Relaxed point defects in Sc6Nb3C8 (P-31m)

Each is one defect in a periodic cell, named by the atoms that it adds and removes. Nearby atoms may have rearranged, and its site needn't be the most stable one. Unless it was free, the lattice is the bulk crystal's, which may come from another functional.

One interstitial H atom (C8HNb3Sc6), relaxed in r2SCAN with the lattice free:
18
Lattice="2.792 4.836 0 0 -9.6719 0 -2.792 -4.836 -8.0201" pbc="T T T"
C -2.767 -11.3 -8.014
C -2.767 -8.076 -8.014
H -2.767 -4.852 -8.014
Sc -0.946 -8.007 -6.638
Sc -0.826 -4.852 -6.638
Sc -0.946 -1.697 -6.638
C -1.828 -9.688 -5.255
C 0.951 -1.621 -5.255
C 0.951 1.589 -5.255
Nb 0.025 -6.464 -4.004
Nb 0.025 -3.24 -4.004
Nb 0.025 -0.016 -4.004
C -0.902 -8.083 -2.753
C -0.914 -4.852 -2.753
C -0.902 -1.621 -2.753
Sc 0.876 -4.852 -1.37
Sc 0.995 -1.697 -1.37
Sc 0.995 1.665 -1.37
